Relaxed point defects in WNa2O4 (Fd-3m)

Each is one defect in a periodic cell, named by the atoms that it adds and removes. Nearby atoms may have rearranged, and its site needn't be the most stable one. Unless it was free, the lattice is the bulk crystal's, which may come from another functional.

One O vacancy (Na24O47W12), relaxed in r2SCAN+U:
83
Lattice="9.0937 4.5468 -4.5468 13.6405 0 -13.6405 13.6405 18.1873 -13.6405" pbc="T T T"
O 34.036 20.415 -29.625
O 31.762 20.643 -27.305
O 29.542 18.309 -27.197
W 28.192 19.137 -26.37
Na 27.316 15.975 -24.956
Na 25.025 18.253 -24.956
O 27.364 18.309 -25.02
O 27.212 11.556 -22.774
O 25.155 13.624 -22.785
O 27.257 20.643 -22.8
Na 22.76 13.722 -22.693
Na 25.061 15.991 -22.705
O 24.929 18.365 -22.577
W 23.924 10.311 -21.548
W 23.896 19.391 -21.549
O 22.885 9.287 -20.521
O 24.953 11.343 -20.515
O 22.862 18.349 -20.521
O 24.937 20.415 -20.526
Na 20.511 9.187 -20.41
Na 22.891 15.994 -20.421
O 20.606 11.567 -20.316
O 22.668 13.651 -20.314
W 21.627 12.616 -19.295
O 22.658 11.586 -18.264
O 20.607 13.651 -18.254
O 22.658 20.614 -18.264
Na 20.483 6.916 -18.157
Na 18.228 13.722 -18.161
O 20.401 18.349 -18.059
O 20.4 9.287 -18.036
O 18.34 11.338 -18.026
Na 20.5 15.994 -18.03
W 19.374 10.311 -16.997
W 19.373 19.391 -17.025
O 18.346 9.273 -15.969
O 20.407 11.343 -15.968
O 18.345 18.365 -15.992
Na 18.242 6.891 -15.856
Na 15.969 9.165 -15.877
Na 18.216 15.991 -15.861
Na 15.965 18.253 -15.897
O 16.096 11.548 -15.774
O 18.137 13.624 -15.767
O 18.105 4.503 -15.731
W 17.076 3.476 -14.695
W 17.115 12.585 -14.737
O 16.061 4.523 -13.66
O 18.148 11.556 -13.709
O 16.071 13.603 -13.707
O 13.728 2.304 -13.553
Na 13.685 4.621 -13.596
Na 15.95 6.926 -13.597
Na 13.691 13.725 -13.59
Na 15.965 15.975 -13.605
O 15.839 9.299 -13.507
O 13.761 11.349 -13.52
W 14.801 10.324 -12.48
O 15.826 11.36 -11.455
O 13.774 9.299 -11.442
Na 13.684 6.926 -11.331
Na 11.404 9.165 -11.312
O 11.535 2.454 -11.222
O 13.621 4.523 -11.22
O 11.507 11.548 -11.185
O 13.574 13.603 -11.21
W 12.586 3.476 -10.205
W 12.544 12.585 -10.166
O 11.55 4.503 -9.176
Na 9.146 4.624 -9.055
Na 11.425 6.891 -9.039
O 9.234 2.24 -8.941
O 11.311 9.273 -8.935
O 9.255 11.338 -8.941
Na 6.874 0.233 -6.767
Na 9.124 6.916 -6.798
O 6.987 2.533 -6.653
O 9.033 4.54 -6.713
W 8.03 3.547 -5.611
O 6.928 4.54 -4.608
Na 4.585 4.624 -4.494
O 4.7 2.24 -4.407
O 2.418 2.454 -2.105
